Relaxed point defects in SiCd30Se32 (P-43m)

Each is one defect in a periodic cell, named by the atoms that it adds and removes. Nearby atoms may have rearranged, and its site needn't be the most stable one. Unless it was free, the lattice is the bulk crystal's, which may come from another functional.

One interstitial Cu atom (Cd30CuSe32Si), relaxed in r2SCAN+rVV10 with the lattice free:
64
Lattice="12.1482 0 0 0 12.1482 0 0 0 12.1482" pbc="T T T"
Cd 9.093 3.031 0.012
Cd 3.032 9.091 0.012
Se 1.378 1.377 1.373
Se 10.747 10.745 1.373
Se 7.566 1.516 1.512
Se 4.528 4.526 1.508
Se 10.608 4.557 1.512
Se 1.517 7.565 1.512
Se 7.597 7.595 1.508
Se 4.558 10.606 1.512
Cd 9.093 0.015 3.027
Cd 12.108 3.031 3.027
Cd 0.016 9.091 3.027
Cd 3.032 12.107 3.027
Cd 6.102 3.089 3.086
Cd 9.034 6.022 3.086
Cd 3.091 6.1 3.086
Cd 6.023 9.033 3.086
Se 4.528 1.512 4.523
Se 1.513 4.526 4.523
Se 10.612 7.595 4.523
Se 7.597 10.61 4.523
Se 10.608 1.516 4.554
Se 1.517 10.606 4.554
Se 7.458 4.666 4.662
Se 4.667 7.456 4.662
Cd 9.034 3.089 6.018
Cd 3.091 9.033 6.018
Cd 3.091 3.089 6.097
Cu 6.062 6.061 6.058
Cd 12.136 6.061 6.058
Cd 9.034 9.033 6.097
Cd 6.062 12.135 6.058
Cd 12.136 12.135 6.058
Se 4.667 4.666 7.453
Se 7.458 7.456 7.453
Se 1.517 1.516 7.562
Se 7.597 1.512 7.592
Se 10.612 4.526 7.592
Se 1.513 7.595 7.592
Se 4.528 10.61 7.592
Se 10.608 10.606 7.562
Cd 6.023 3.089 9.029
Cd 3.091 6.022 9.029
Cd 9.034 6.1 9.029
Cd 6.102 9.033 9.029
Cd 3.032 0.015 9.088
Cd 0.016 3.031 9.088
Cd 12.108 9.091 9.088
Cd 9.093 12.107 9.088
Se 4.558 1.516 10.603
Se 7.597 4.526 10.607
Se 1.517 4.557 10.603
Se 4.528 7.595 10.607
Se 10.608 7.565 10.603
Se 7.566 10.606 10.603
Se 10.747 1.377 10.742
Se 1.378 10.745 10.742
Cd 3.032 3.031 12.104
Cd 6.062 6.061 12.132
Cd 12.136 6.061 12.132
Cd 9.093 9.091 12.104
Cd 6.062 12.135 12.132
Si 12.136 12.135 12.132
